Relaxed structures from a DFT study of Al on Si's site next to Ga on Si's site in Si (Fd-3m)

They can include metastable forms and reference structures, such as a clean host or a free molecule. Learned potentials proposed many of the starting structures, and made any amorphous part.

A periodic cell (AlGaSi254), relaxed in DD-r2SCAN (8.5% exact exchange):
256
Lattice="-10.8755 10.8755 10.8755 10.8755 -10.8755 10.8755 10.8755 10.8755 -10.8755" pbc="T T T"
Si 9.515 9.518 -9.517
Si 10.881 8.164 -8.158
Si 9.524 6.809 -6.798
Si 6.797 14.949 -6.794
Si 5.439 5.443 -5.436
Si 8.148 8.158 -5.447
Si 8.156 13.591 -5.438
Si 5.44 16.29 -5.416
Si 4.082 4.082 -4.074
Si 9.518 4.08 -4.076
Si 14.954 4.078 -4.079
Si 6.795 6.801 -4.077
Si 12.231 6.797 -4.083
Si 9.5 9.517 -4.093
Si 6.784 12.234 -4.088
Si 4.076 14.939 -4.063
Si 5.439 2.72 -2.713
Si 16.315 2.723 -2.717
Si 2.717 5.439 -2.717
Si 8.152 5.437 -2.72
Si 13.586 5.434 -2.722
Si 5.434 8.158 -2.718
Si 10.852 8.153 -2.742
Si 2.717 10.874 -2.718
Si 8.137 10.874 -2.736
Si 5.435 13.585 -2.711
Si 2.719 16.296 -2.701
Si 4.076 1.36 -1.359
Si 14.955 1.36 -1.36
Si 6.795 4.079 -1.355
Si 12.231 4.073 -1.36
Si 4.077 6.798 -1.358
Si 9.511 6.795 -1.362
Si 14.933 6.802 -1.354
Si 6.793 9.516 -1.36
Si 12.198 9.518 -1.394
Si 4.076 12.229 -1.354
Si 9.487 12.238 -1.385
Si 6.793 14.955 -1.358
Si 9.525 1.359 -1.347
Si 1.359 14.944 -1.348
Si 5.434 -0.002 0
Si 10.881 -0.001 0.008
Si 16.312 0.001 0.001
Si 2.715 2.72 -0.001
Si 8.148 2.709 0.002
Si 13.594 2.718 0
Si 5.434 5.438 0.001
Si 10.853 5.415 -0.003
Si 13.49 8.14 -0.017
Si 2.717 8.157 0.001
Si 8.153 8.155 -0.001
Si 0 10.874 -0.001
Si 5.437 10.874 0.003
Si 10.834 10.876 -0.041
Si 2.719 13.588 0.008
Si 8.15 13.596 -0.002
Si 0.008 16.321 0.002
Si 4.077 -1.359 1.36
Si 9.516 -1.36 1.362
Si 14.952 -1.359 1.36
Si 1.357 1.36 1.358
Si 6.79 1.353 1.361
Si 12.237 1.36 1.363
Si 17.673 1.36 1.358
Si -1.36 4.078 1.358
Si 4.075 4.078 1.359
Si 9.5 4.064 1.361
Si 14.95 4.077 1.363
Si 1.357 6.796 1.357
Si 6.793 6.796 1.36
Si 12.198 6.763 1.362
Si -1.359 9.519 1.363
Si 4.077 9.516 1.36
Si 9.512 9.514 1.358
Si 1.358 12.232 1.363
Si 6.795 12.236 1.361
Si -1.346 14.969 1.361
Si 4.078 14.953 1.362
Si 1.364 17.678 1.361
Si 5.436 -2.719 2.72
Si 10.873 -2.72 2.722
Si 16.309 -2.719 2.717
Si 2.717 0 2.719
Si 8.155 -0.002 2.72
Si 13.593 -0.001 2.72
Si 19.03 0.001 2.717
Si -0.001 2.719 2.719
Si 5.429 2.712 2.718
Si 10.873 2.717 2.719
Si 16.313 2.718 2.718
Si -2.717 5.434 2.726
Si 2.717 5.438 2.717
Si 8.137 5.421 2.718
Si 13.591 5.435 2.722
Si 10.834 8.116 2.72
Si -0.001 8.156 2.718
Si 5.437 8.16 2.717
Si -2.717 10.878 2.722
Si 2.718 10.876 2.72
Si 8.154 10.873 2.717
Si 0.001 13.595 2.72
Si 5.438 13.596 2.722
Si -2.703 16.331 2.718
Si 2.719 16.314 2.72
Si 4.079 -4.08 4.08
Si 9.516 -4.083 4.081
Si 14.951 -4.078 4.08
Si 1.361 -1.357 4.079
Si 6.797 -1.362 4.08
Si 12.233 -1.361 4.079
Si 17.666 -1.358 4.072
Si -1.36 1.358 4.077
Si 4.074 1.356 4.079
Si 9.515 1.358 4.078
Si 14.95 1.36 4.076
Si 1.359 4.078 4.077
Si 6.784 4.069 4.078
Si 12.231 4.076 4.081
Si -1.356 6.797 4.082
Si 4.076 6.803 4.073
Si 9.487 6.771 4.082
Si 14.951 6.763 4.114
Si 12.206 9.399 4.106
Si -4.045 9.518 4.115
Si 1.358 9.519 4.076
Si 6.795 9.517 4.08
Si -1.358 12.238 4.081
Si 4.078 12.236 4.079
Si -4.054 14.982 4.082
Si 1.36 14.954 4.078
Si 5.439 -5.437 5.442
Si 2.719 -2.72 5.437
Si 8.154 -2.722 5.443
Si 13.591 -2.72 5.44
Si -0.002 0 5.436
Si 5.437 -0.001 5.437
Si 10.874 0 5.438
Si 16.305 -0.001 5.432
Si 2.717 2.72 5.436
Si 8.156 2.718 5.435
Si 13.593 2.717 5.439
Si 0.002 5.437 5.437
Si 5.435 5.446 5.429
Si 10.871 5.434 5.441
Si 2.719 8.164 5.432
Si 8.15 8.154 5.44
Si 0.001 10.876 5.439
Si 5.438 10.878 5.44
Si 10.88 10.853 5.433
Si -2.716 13.598 5.442
Si 2.718 13.594 5.438
Si 0 16.313 5.435
Si 13.593 8.116 5.478
Si -2.697 8.153 5.46
Si -5.398 10.876 5.478
Si 6.79 -4.072 6.808
Si 12.231 -4.083 6.796
Si 4.074 -1.357 6.796
Si 9.516 -1.361 6.797
Si 14.95 -1.36 6.797
Si 1.356 1.362 6.795
Si 6.797 1.362 6.792
Si 12.234 1.358 6.797
Si -1.362 4.08 6.794
Si 4.076 4.093 6.783
Si 9.513 4.075 6.799
Si -4.077 6.795 6.802
Si 1.359 6.809 6.788
Si 6.792 6.798 6.799
Si 12.231 6.771 6.826
Si -6.796 9.514 6.8
Si -1.346 9.518 6.812
Si 4.078 9.518 6.797
Si 9.511 9.511 6.802
Si -4.054 12.238 6.826
Si 1.36 12.234 6.797
Si 6.801 12.238 6.796
Si 5.44 2.741 8.134
Si 2.719 5.456 8.14
Si 8.153 -5.436 8.159
Si 5.424 -2.707 8.172
Si 10.87 -2.721 8.158
Si 2.715 0.002 8.154
Si 8.159 0.007 8.153
Si -0.005 2.722 8.153
Si 10.877 2.718 8.157
Si -2.719 5.437 8.16
Si 8.156 5.441 8.156
Si -5.437 8.155 8.16
Si 0.008 8.158 8.165
Si 5.435 8.159 8.158
Si 10.873 8.154 8.162
Si -8.155 10.873 8.158
Si -2.703 10.874 8.175
Si 2.719 10.876 8.158
Si 8.154 10.876 8.159
Si 0 13.591 8.157
Si 9.516 -9.514 9.512
Si 6.79 -6.786 9.523
Si 12.231 -6.799 9.512
Si 9.504 -4.072 9.522
Si 12.233 -1.362 9.515
Si 6.792 -1.34 9.521
Si 4.075 1.395 9.482
Si 9.52 1.362 9.516
Si 1.355 4.106 9.49
Si 6.798 4.082 9.514
Si -6.798 6.796 9.519
Si -1.361 6.801 9.517
Si 4.077 6.8 9.516
Si 9.514 6.798 9.52
Si -9.518 9.517 9.517
Si -4.079 9.516 9.519
Si 1.364 9.517 9.522
Si 6.795 9.517 9.517
Si 2.717 2.759 10.835
Si 10.873 -10.873 10.875
Si 8.154 -8.152 10.873
Si 5.424 -5.422 10.888
Si 10.87 -5.436 10.873
Si 8.14 -2.707 10.888
Si 5.454 0.102 10.858
Si 8.178 2.74 10.873
Si -5.44 5.438 10.878
Si -0.002 5.443 10.873
Si 5.438 5.44 10.874
Si -8.156 8.159 10.876
Si -2.721 8.158 10.878
Si 2.719 8.156 10.879
Si 8.155 8.159 10.877
Ga 4.263 -1.545 12.05
Si 1.331 1.387 12.118
Si 6.83 1.395 12.237
Si -1.365 4.082 12.231
Si 4.079 4.081 12.233
Si -4.08 6.798 12.236
Si 1.357 6.798 12.237
Si 6.797 6.8 12.235
Si 6.792 -4.074 12.255
Si 0.004 2.713 13.572
Si 5.477 2.759 13.596
Si -2.722 5.439 13.596
Si 2.72 5.438 13.592
Si 5.454 -2.736 13.697
Al 2.588 0.129 13.724
Si -1.343 1.347 14.942
Si 1.371 4.061 14.942
Si 4.195 1.386 14.981
Si -4.075 4.077 14.957
Si -2.708 2.712 16.307
Si 2.74 2.713 16.308
Si 0.005 5.426 16.307
Si 1.371 1.347 17.656
Si -1.359 4.076 17.671
Si 0.005 2.712 19.02

A periodic cell (AlGaSi254, charge -1, net moment 1 μB), relaxed in DD-r2SCAN (8.5% exact exchange):
256
Lattice="-10.8755 10.8755 10.8755 10.8755 -10.8755 10.8755 10.8755 10.8755 -10.8755" pbc="T T T"
Si 9.516 9.518 -9.517
Si 10.881 8.163 -8.157
Si 9.524 6.806 -6.798
Si 5.439 5.439 -5.436
Si 10.876 5.438 -5.439
Si 8.15 8.158 -5.445
Si 8.156 13.593 -5.439
Si 5.436 16.298 -5.423
Si 4.076 4.087 -4.069
Si 9.517 4.079 -4.078
Si 6.795 6.799 -4.078
Si 12.233 6.796 -4.079
Si 9.504 9.516 -4.089
Si 6.787 12.234 -4.086
Si 4.078 14.943 -4.067
Si 5.439 2.721 -2.717
Si 10.876 2.717 -2.718
Si 16.315 2.722 -2.718
Si 2.719 5.444 -2.712
Si 8.155 5.438 -2.718
Si 13.595 5.428 -2.728
Si 5.437 8.158 -2.717
Si 10.861 8.158 -2.734
Si 2.717 10.874 -2.718
Si 8.142 10.876 -2.733
Si 5.436 13.587 -2.713
Si 2.718 16.299 -2.705
Si 4.076 1.36 -1.362
Si 14.954 1.362 -1.36
Si 6.796 4.078 -1.357
Si 12.233 4.077 -1.361
Si 4.077 6.802 -1.355
Si 9.514 6.796 -1.361
Si 14.929 6.795 -1.361
Si 6.797 9.516 -1.359
Si 12.211 9.511 -1.376
Si 4.077 12.229 -1.354
Si 9.496 12.233 -1.377
Si 6.795 14.954 -1.358
Si 9.524 1.358 -1.35
Si 1.36 14.946 -1.35
Si 10.881 0 0.007
Si 16.31 0.001 0.003
Si 2.717 2.719 -0.002
Si 8.15 2.711 0.002
Si 13.595 2.722 0
Si 5.437 5.439 0.002
Si 10.861 5.423 0.002
Si 13.534 8.136 -0.02
Si 2.717 8.159 0.003
Si 8.159 8.158 0.002
Si 5.439 10.874 0.003
Si 10.853 10.884 -0.027
Si 2.719 13.589 0.007
Si 0.007 16.319 0.002
Si 4.077 -1.359 1.359
Si 9.516 -1.36 1.361
Si 14.953 -1.36 1.36
Si 1.361 1.357 1.358
Si 6.792 1.354 1.36
Si 12.238 1.361 1.362
Si 17.673 1.362 1.359
Si -1.353 4.072 1.36
Si 4.076 4.078 1.359
Si 9.504 4.067 1.359
Si 14.952 4.083 1.361
Si 1.357 6.797 1.359
Si 6.797 6.797 1.359
Si 12.211 6.781 1.355
Si 4.078 9.517 1.36
Si 9.522 9.516 1.359
Si 1.357 12.232 1.362
Si 6.799 12.235 1.361
Si -1.349 14.965 1.359
Si 4.079 14.953 1.361
Si 1.364 17.678 1.36
Si 5.435 -2.716 2.72
Si 10.874 -2.721 2.72
Si 2.719 -0.001 2.719
Si 8.156 -0.001 2.72
Si 13.595 0 2.718
Si 19.031 0.001 2.718
Si 0.004 2.714 2.718
Si 5.431 2.713 2.719
Si 10.875 2.72 2.72
Si 16.313 2.721 2.718
Si -2.71 5.428 2.718
Si 2.717 5.438 2.718
Si 8.142 5.424 2.72
Si 13.593 5.444 2.72
Si 10.853 8.129 2.728
Si -0.003 8.157 2.718
Si 5.439 8.159 2.718
Si 2.718 10.875 2.718
Si 8.161 10.874 2.718
Si -0.001 13.594 2.72
Si 5.44 13.595 2.72
Si -2.705 16.327 2.719
Si 2.72 16.314 2.72
Si 4.079 -4.079 4.081
Si 9.516 -4.082 4.081
Si 14.952 -4.081 4.079
Si 1.362 -1.357 4.08
Si 6.797 -1.361 4.081
Si 12.237 -1.361 4.076
Si 17.667 -1.359 4.073
Si -1.359 1.358 4.078
Si 4.076 1.356 4.08
Si 9.517 1.359 4.077
Si 14.951 1.361 4.075
Si -4.077 4.077 4.08
Si 1.36 4.077 4.078
Si 6.787 4.07 4.077
Si 12.235 4.081 4.078
Si -1.359 6.796 4.08
Si 4.077 6.802 4.073
Si 9.496 6.779 4.077
Si 14.959 6.78 4.102
Si 12.207 9.445 4.106
Si -4.062 9.511 4.102
Si 1.357 9.518 4.075
Si 6.799 9.517 4.079
Si -1.363 12.234 4.078
Si 4.079 12.233 4.076
Si -4.061 14.974 4.077
Si 1.359 14.953 4.077
Si 5.44 -5.437 5.441
Si 2.72 -2.719 5.441
Si 8.156 -2.721 5.441
Si 13.593 -2.721 5.439
Si 0 0.001 5.439
Si 5.437 -0.001 5.441
Si 10.88 -0.001 5.434
Si 16.306 0 5.432
Si 2.718 2.719 5.439
Si 8.156 2.718 5.436
Si 13.593 2.72 5.438
Si 0.001 5.438 5.437
Si 5.436 5.444 5.431
Si 10.873 5.437 5.44
Si 2.719 8.163 5.432
Si 8.155 8.155 5.44
Si -0.001 10.876 5.438
Si 5.44 10.877 5.439
Si 10.874 10.851 5.439
Si -2.718 13.597 5.44
Si 2.719 13.59 5.433
Si 13.585 8.129 5.46
Si -2.704 8.158 5.452
Si -5.411 10.884 5.46
Si 9.517 -6.798 6.796
Si 6.79 -4.072 6.808
Si 12.232 -4.082 6.797
Si 4.076 -1.358 6.802
Si 9.522 -1.359 6.791
Si 14.952 -1.36 6.797
Si 1.36 1.359 6.801
Si 6.798 1.361 6.796
Si 12.236 1.359 6.796
Si -1.36 4.079 6.796
Si 4.078 4.09 6.787
Si 9.515 4.077 6.798
Si -4.077 6.796 6.799
Si 1.36 6.806 6.79
Si 6.795 6.798 6.797
Si 12.236 6.779 6.817
Si -1.349 9.516 6.809
Si 4.079 9.518 6.797
Si 9.507 9.518 6.806
Si -4.061 12.233 6.817
Si 1.359 12.234 6.796
Si 6.8 12.238 6.797
Si 4.077 14.947 6.791
Si 8.166 -0.001 8.147
Si 5.436 2.733 8.142
Si 2.718 5.452 8.143
Si 8.155 -5.437 8.158
Si 5.43 -2.711 8.173
Si 10.872 -2.721 8.157
Si 2.718 0.001 8.163
Si -0.003 2.721 8.156
Si 10.877 2.718 8.157
Si -2.719 5.438 8.158
Si 8.156 5.439 8.157
Si -5.44 8.158 8.154
Si 0.007 8.158 8.163
Si 5.436 8.157 8.158
Si 10.873 8.155 8.158
Si -2.705 10.876 8.171
Si 2.72 10.877 8.157
Si 8.15 10.875 8.163
Si 9.516 -9.513 9.513
Si 6.79 -6.787 9.523
Si 12.232 -6.797 9.513
Si 9.505 -4.072 9.523
Si 12.232 -1.361 9.516
Si 6.799 -1.335 9.514
Si 4.083 1.383 9.5
Si 9.517 1.361 9.515
Si 1.361 4.098 9.498
Si 6.798 4.079 9.515
Si -6.797 6.797 9.516
Si -1.36 6.799 9.518
Si 4.078 6.797 9.516
Si 9.516 6.798 9.518
Si -4.079 9.516 9.516
Si 1.364 9.516 9.521
Si 6.792 9.517 9.521
Si 2.71 2.741 10.848
Si 10.874 -10.874 10.873
Si 8.156 -8.153 10.873
Si 5.43 -5.421 10.883
Si 10.872 -5.437 10.873
Si 8.14 -2.711 10.883
Si 10.872 -0.001 10.876
Si 5.458 0.06 10.855
Si -2.721 2.721 10.874
Si 8.171 2.733 10.877
Si -5.44 5.439 10.876
Si -0.002 5.439 10.874
Si 5.436 5.435 10.877
Si -8.156 8.159 10.874
Si -2.721 8.158 10.876
Si 2.72 8.155 10.879
Si 8.155 8.157 10.877
Si -5.441 10.874 10.874
Ga 4.179 -1.46 12.135
Si 9.511 -1.358 12.237
Si 1.332 1.387 12.164
Si 6.813 1.383 12.23
Si -1.369 4.087 12.237
Si 4.078 4.072 12.235
Si -4.083 6.802 12.236
Si 1.359 6.795 12.237
Si 6.797 6.797 12.235
Si 6.799 -4.08 12.26
Al 2.682 0.036 13.631
Si 8.15 0.001 13.595
Si -0.001 2.72 13.57
Si 5.465 2.741 13.603
Si -2.726 5.444 13.594
Si 2.72 5.433 13.593
Si 5.434 8.155 13.593
Si 5.458 -2.739 13.655
Si -1.343 1.352 14.947
Si 1.366 4.062 14.947
Si 4.149 1.387 14.981
Si -4.075 4.078 14.957
Si -2.709 2.713 16.307
Si 2.743 2.72 16.314
Si 0.006 5.428 16.307
Si 4.078 -1.36 17.666
Si 1.366 1.352 17.657
Si 2.72 -0.002 19.028
Si 0.006 2.713 19.022
Si 1.359 -1.358 20.389

A periodic cell (AlGaSi254, charge -2), relaxed in DD-r2SCAN (8.5% exact exchange):
256
Lattice="-10.8755 10.8755 10.8755 10.8755 -10.8755 10.8755 10.8755 10.8755 -10.8755" pbc="T T T"
Si 9.525 9.517 -9.516
Si 10.887 8.157 -8.157
Si 8.162 10.875 -8.157
Si 9.52 6.802 -6.801
Si 6.8 9.517 -6.798
Si 10.875 5.438 -5.438
Si 16.306 5.417 -5.417
Si 8.157 8.155 -5.436
Si 5.438 10.875 -5.438
Si 10.855 10.869 -5.417
Si 9.515 4.078 -4.078
Si 14.956 4.062 -4.062
Si 6.798 6.796 -4.079
Si 12.239 6.802 -4.083
Si 4.078 9.515 -4.078
Si 9.5 9.519 -4.062
Si 6.795 12.237 -4.076
Si 5.413 2.734 -2.734
Si 10.869 2.714 -2.714
Si 16.312 2.708 -2.708
Si 8.151 5.432 -2.714
Si 13.592 5.436 -2.719
Si 5.436 8.154 -2.718
Si 10.873 8.155 -2.719
Si 2.722 10.876 -2.715
Si 8.145 10.875 -2.708
Si 5.438 13.598 -2.718
Si 2.727 16.305 -2.728
Si 4.08 1.38 -1.38
Si 9.502 1.358 -1.358
Si 14.952 1.353 -1.353
Si 1.355 4.082 -1.351
Si 6.796 4.064 -1.358
Si 12.233 4.079 -1.36
Si 4.079 6.791 -1.358
Si 9.516 6.796 -1.36
Si 1.364 9.516 -1.354
Si 6.79 9.514 -1.353
Si 4.079 12.238 -1.357
Si 4.063 17.671 -1.37
Si 0.015 -0.002 0.002
Ga 5.463 0.025 -0.025
Si 10.865 0 0
Si 16.314 -0.002 0.002
Si 2.716 2.714 -0.015
Si 8.171 2.734 0.024
Si 13.591 2.718 0.001
Si 5.437 5.428 0
Si 10.89 5.453 0.003
Si 2.721 8.153 0.001
Si 8.155 8.154 0.001
Si 0 10.876 0.001
Si 5.435 10.877 0.002
Si 2.719 13.6 0.001
Si 2.681 18.994 -0.022
Si 1.34 17.654 1.338
Al 4.074 -1.363 1.364
Si 9.499 -1.358 1.358
Si 14.952 -1.357 1.358
Si 1.358 1.371 1.374
Si 6.817 1.38 1.357
Si 12.228 1.359 1.358
Si 17.676 1.357 1.359
Si 4.079 4.062 1.358
Si 9.535 4.097 1.352
Si 14.952 4.078 1.359
Si 1.36 6.793 1.36
Si 6.796 6.791 1.358
Si 12.245 6.808 1.359
Si -1.36 9.517 1.361
Si 4.08 9.515 1.358
Si 9.515 9.515 1.359
Si 1.359 12.238 1.359
Si 6.795 12.238 1.359
Si 4.078 14.963 1.359
Si 10.866 -2.714 2.715
Si 16.314 -2.713 2.713
Si 8.151 0.015 2.721
Si 13.59 -0.001 2.716
Si -0.009 2.728 2.71
Si 5.453 2.713 2.721
Si 10.872 2.721 2.72
Si 16.313 2.715 2.715
Si 2.723 5.429 2.715
Si 8.158 5.435 2.72
Si 13.596 5.44 2.721
Si 0.002 8.155 2.717
Si 5.436 8.153 2.716
Si 10.877 8.158 2.721
Si -2.72 10.874 2.722
Si 2.724 10.877 2.713
Si 8.152 10.876 2.715
Si -0.002 13.595 2.72
Si 5.436 13.6 2.719
Si -2.719 16.312 2.72
Si 2.719 16.325 2.718
Si 5.459 -2.757 2.757
Si 2.68 0.022 2.757
Si 4.099 -4.097 4.097
Si 9.513 -4.078 4.079
Si 14.954 -4.068 4.068
Si 6.808 -1.374 4.08
Si 12.23 -1.36 4.077
Si 1.34 -1.338 4.097
Si -1.357 1.361 4.08
Si 4.063 1.371 4.08
Si 9.519 1.351 4.082
Si 14.953 1.354 4.073
Si 1.359 4.076 4.079
Si 6.789 4.082 4.082
Si 12.234 4.077 4.077
Si 17.671 4.075 4.074
Si -1.362 6.799 4.079
Si 4.077 6.793 4.077
Si 9.514 6.797 4.077
Si -4.08 9.517 4.085
Si 1.369 9.517 4.068
Si 6.791 9.516 4.073
Si -1.359 12.236 4.08
Si 4.079 12.238 4.078
Si 9.512 12.233 4.074
Si -4.078 14.955 4.08
Si 1.363 14.959 4.074
Si 10.874 -5.436 5.437
Si 16.31 -5.423 5.423
Si 2.719 -2.718 5.426
Si 8.166 -2.71 5.447
Si 13.592 -2.717 5.436
Si 5.435 -0.002 5.422
Si 10.881 0.003 5.445
Si -2.719 2.718 5.437
Si 2.727 2.728 5.447
Si 8.156 2.719 5.435
Si 13.595 2.713 5.432
Si 0.001 5.437 5.437
Si 5.44 5.443 5.445
Si 10.876 5.439 5.439
Si 16.315 5.431 5.432
Si -2.717 8.155 5.441
Si 2.72 8.155 5.436
Si 8.15 8.158 5.432
Si -5.439 10.875 5.448
Si 0.014 10.873 5.423
Si 5.437 10.876 5.438
Si 10.868 10.878 5.432
Si -2.725 13.589 5.444
Si 2.717 13.595 5.44
Si 9.517 -6.799 6.799
Si 14.961 -6.778 6.778
Si 6.799 -4.08 6.795
Si 12.236 -4.079 6.799
Si 4.078 -1.359 6.788
Si 9.526 -1.362 6.806
Si 1.357 1.361 6.795
Si 6.792 1.355 6.789
Si 12.239 1.358 6.801
Si -1.362 4.08 6.799
Si 4.076 4.089 6.806
Si 9.514 4.077 6.796
Si 14.951 4.07 6.787
Si -4.087 6.793 6.794
Si 1.358 6.799 6.799
Si 6.795 6.802 6.801
Si 12.234 6.797 6.8
Si -6.796 9.518 6.814
Si -1.341 9.523 6.778
Si 4.077 9.517 6.798
Si 9.507 9.514 6.787
Si -4.08 12.234 6.811
Si 1.358 12.236 6.797
Si 6.798 12.233 6.8
Si 10.866 8.165 8.147
Si -2.704 10.851 8.142
Si 10.878 -8.157 8.157
Si 8.155 -5.437 8.157
Si 13.593 -5.441 8.155
Si 5.436 -2.718 8.151
Si 10.881 -2.717 8.163
Si 2.719 -0.001 8.151
Si 8.155 0.001 8.153
Si 0.001 2.718 8.157
Si 5.438 2.718 8.153
Si 10.876 2.719 8.158
Si -2.72 5.441 8.157
Si 2.72 5.444 8.163
Si 8.156 5.439 8.158
Si -5.423 8.154 8.162
Si -0.003 8.155 8.155
Si 5.438 8.161 8.161
Si -8.16 10.891 8.162
Si 2.715 10.874 8.158
Si 8.16 10.876 8.158
Si 9.524 -9.52 9.521
Si 6.798 -6.799 9.518
Si 4.079 -4.078 9.513
Si 9.512 -4.074 9.518
Si 1.359 -1.359 9.513
Si 6.794 -1.359 9.513
Si -1.362 1.361 9.518
Si 4.079 1.357 9.513
Si 9.513 1.358 9.515
Si -4.083 4.087 9.521
Si 1.363 4.075 9.518
Si 6.795 4.076 9.515
Si 12.233 4.081 9.514
Si -1.356 6.793 9.524
Si 4.077 6.802 9.522
Si 9.518 6.796 9.514
Si -4.058 9.518 9.496
Si 1.353 9.517 9.517
Si 6.8 9.517 9.518
Si 12.233 9.502 9.505
Si 8.16 -8.157 10.875
Si 5.437 -5.437 10.875
Si 10.868 -5.432 10.873
Si 2.724 -2.713 10.874
Si 8.152 -2.715 10.875
Si 0 -0.001 10.875
Si 5.435 -0.002 10.874
Si -2.72 2.723 10.875
Si 2.722 2.715 10.875
Si 8.145 2.708 10.876
Si 0.005 5.431 10.873
Si 5.438 5.438 10.876
Si 10.855 5.417 10.883
Si -5.44 5.454 10.877
Si -2.725 8.154 10.86
Si 2.715 8.16 10.877
Si 8.162 8.157 10.877
Si 9.507 -6.787 12.237
Si 6.791 -4.073 12.236
Si 4.08 -1.358 12.237
Si 1.364 1.354 12.236
Si 6.79 1.353 12.237
Si -1.35 4.07 12.237
Si 4.078 4.078 12.236
Si 9.5 4.062 12.233
Si -4.068 6.796 12.25
Si 1.355 6.798 12.236
Si 6.8 6.798 12.234
Si 8.15 -5.432 13.593
Si 5.436 -2.716 13.598
Si 2.721 -0.001 13.598
Si 0.005 2.713 13.593
Si 5.436 2.718 13.598
Si -2.71 5.429 13.586
Si 2.717 5.44 13.593
Si 4.077 -4.077 14.958
Si 1.36 -1.36 14.958
Si 4.079 1.359 14.96
Si -4.077 4.081 14.956
Si 1.36 4.077 14.954
Si 2.723 -2.714 16.322
Si -2.72 2.719 16.312
Si 2.717 2.721 16.316
Si 1.355 1.351 17.669
